Relaxed surfaces of BeZn3S4 (I-42m)

Miller indices refer to the conventional cell with roughly a = 5.3 Å, c = 10.6 Å. A slab's termination, or an adsorbate's site, needn't be the most stable one. Unless it was free, the lattice is the bulk crystal's, which may come from another functional.

A (102) slab with H added as an adsorbate (4 Be, 1 H, 16 S and 12 Zn atoms, net moment 1 μB), relaxed in RPBE with the first 16 atoms held:
33
Lattice="5.3634 0 0 0 15.1439 0 0 0 19.8759" pbc="T T F"
S 1.394 3.82 5.629
S 1.46 7.767 5.729
S 1.519 11.19 5.721
S 1.198 15.117 5.84
Zn 2.431 1.865 6.274
Zn 2.438 5.76 6.259
Be 2.431 9.466 6.345
Zn 2.426 13.23 6.267
Zn 0.136 3.785 7.614
Zn 0.092 7.595 7.637
Zn 0.077 11.351 7.563
Be 0.1 15.134 7.641
S 3.987 9.48 7.694
S 4.207 13.37 7.744
S 4.226 1.768 7.76
S 4.055 5.673 7.916
S 1.375 15.138 9.458
S 1.514 3.922 9.632
S 1.509 7.433 9.623
Zn 2.769 1.978 9.665
Be 2.812 5.633 9.723
S 1.29 11.32 9.681
Zn 2.758 13.186 9.708
Zn 2.747 9.428 9.807
Be 5.093 11.301 11.022
Zn 5.081 7.579 11.101
Zn 5.121 14.863 11.05
S 4.174 1.766 11.621
S 3.812 5.753 11.562
S 4.177 9.618 11.657
S 4.085 12.973 11.664
Zn 0.335 4.313 11.847
H 3.24 1.391 12.53

A (102) slab with H added as an adsorbate (4 Be, 1 H, 16 S and 12 Zn atoms, net moment 1 μB), relaxed in RPBE with the first 16 atoms held:
33
Lattice="5.3634 0 0 0 15.1439 0 0 0 19.8759" pbc="T T F"
S 1.394 3.82 5.629
S 1.46 7.767 5.729
S 1.519 11.19 5.721
S 1.198 15.117 5.84
Zn 2.431 1.865 6.274
Zn 2.438 5.76 6.259
Be 2.431 9.466 6.345
Zn 2.426 13.23 6.267
Zn 0.136 3.785 7.614
Zn 0.092 7.595 7.637
Zn 0.077 11.351 7.563
Be 0.1 15.134 7.641
S 3.987 9.48 7.694
S 4.207 13.37 7.744
S 4.226 1.768 7.76
S 4.055 5.673 7.916
S 1.312 0.027 9.507
S 1.536 3.897 9.614
S 1.516 7.443 9.621
Zn 2.705 13.327 9.635
Be 2.765 5.66 9.727
S 1.321 11.325 9.681
Zn 2.862 1.836 9.77
Zn 2.761 9.436 9.794
Be 5.121 11.194 10.98
Zn 5.1 3.843 11.105
Zn 5.109 7.532 11.095
S 3.838 5.716 11.541
S 4.249 13.005 11.487
S 4.186 9.56 11.67
S 4.018 1.96 11.795
Zn 0.421 0.385 11.863
H 3.365 12.586 12.425

A (102) slab (4 Be, 16 S and 12 Zn atoms), relaxed in RPBE with the first 16 atoms held:
32
Lattice="5.3634 0 0 0 15.1439 0 0 0 19.8759" pbc="T T F"
S 1.394 3.82 5.629
S 1.46 7.767 5.729
S 1.519 11.19 5.721
S 1.198 15.117 5.84
Zn 2.431 1.865 6.274
Zn 2.438 5.76 6.259
Be 2.431 9.466 6.345
Zn 2.426 13.23 6.267
Zn 0.136 3.785 7.614
Zn 0.092 7.595 7.637
Zn 0.077 11.351 7.563
Be 0.1 15.134 7.641
S 3.987 9.48 7.694
S 4.207 13.37 7.744
S 4.226 1.768 7.76
S 4.055 5.673 7.916
S 1.374 0 9.459
S 1.544 3.906 9.616
S 1.525 7.448 9.632
Be 2.78 5.684 9.735
S 1.307 11.338 9.681
Zn 2.777 13.222 9.739
Zn 2.82 1.889 9.762
Zn 2.759 9.466 9.813
Be 5.115 11.352 11.03
Zn 5.112 3.812 11.103
Zn 5.107 7.588 11.11
Zn 5.122 15.059 11.117
S 3.876 5.702 11.537
S 4.144 13.052 11.647
S 4.077 1.855 11.748
S 4.201 9.629 11.654
